Relaxed structures: Fm-3m VN(100) on Fm-3m PbS(100)

2 cells of VN(100) on 1 of PbS(100), with [010] along [011]; the film is strained by +2.5% and +2.5% in the plane and −1.1% along its normal. The learned potential PET-MAD placed the film on the substrate, for up to three pairs of terminations. DFT then relaxed up to 6 Å on each side of the interface, with the rest of the substrate held and the rest of the film rigid, and the same atoms of each slab alone.

The interface (12 N, 8 Pb, 8 S and 12 V atoms), relaxed in r2SCAN+rVV10:
40
Lattice="4.2033 0 0 0 4.2033 0 0 0 48" pbc="T T F"
Pb 2.106 2.104 7.248
S 0.006 0.008 7.294
S 2.107 2.099 10.025
Pb 0.003 4.201 10.069
S 0 0 13.178
Pb 2.102 2.102 13.178
Pb 0 0 16.15
S 2.102 2.102 16.15
S 0 0 19.122
Pb 2.102 2.102 19.122
Pb 0 0 22.095
S 2.102 2.102 22.095
Pb 2.116 2.085 25.089
S 4.198 4.196 25.128
Pb 0.117 4.123 27.95
S 2.024 2.131 27.964
N 1.905 0.112 30.604
N 4.008 2.209 30.609
V 2.007 2.124 30.711
V 3.919 0.181 30.827
N 1.827 2.291 32.642
N 4.055 0.059 32.689
V 1.995 0.255 32.652
V 3.863 2.117 32.652
V 2.03 2.093 34.646
N 1.86 0.057 34.669
V 3.895 0.219 34.69
N 4.062 2.254 34.67
V 1.9 0.111 36.659
N 4.001 0.111 36.659
N 1.9 2.213 36.659
V 4.001 2.213 36.659
N 1.911 0.113 38.677
N 4.012 2.215 38.677
V 4.013 0.113 38.755
V 1.912 2.215 38.755
V 1.902 0.113 40.551
V 4.004 2.215 40.551
N 4.008 0.114 40.773
N 1.906 2.216 40.773

The strained slab of Fm-3m VN(100) alone (12 N and 12 V atoms), relaxed in r2SCAN+rVV10:
24
Lattice="4.2033 0 0 0 4.2033 0 0 0 24" pbc="T T F"
N 1.922 0.101 6.892
N 4.013 2.192 6.891
V 3.946 0.167 7.123
V 1.987 2.127 7.122
N 4.087 0.024 8.983
V 2.037 0.216 8.98
V 3.897 2.076 8.978
N 1.845 2.267 8.984
N 1.866 0.046 10.984
V 3.902 0.212 10.997
V 2.034 2.081 10.998
N 4.068 2.247 10.984
V 1.911 0.095 12.978
N 4.013 0.095 12.978
N 1.911 2.196 12.978
V 4.013 2.196 12.978
N 1.922 0.096 14.996
N 4.024 2.198 14.996
V 4.025 0.096 15.073
V 1.924 2.198 15.073
V 1.914 0.096 16.87
V 4.016 2.198 16.87
N 4.02 0.097 17.091
N 1.918 2.199 17.091
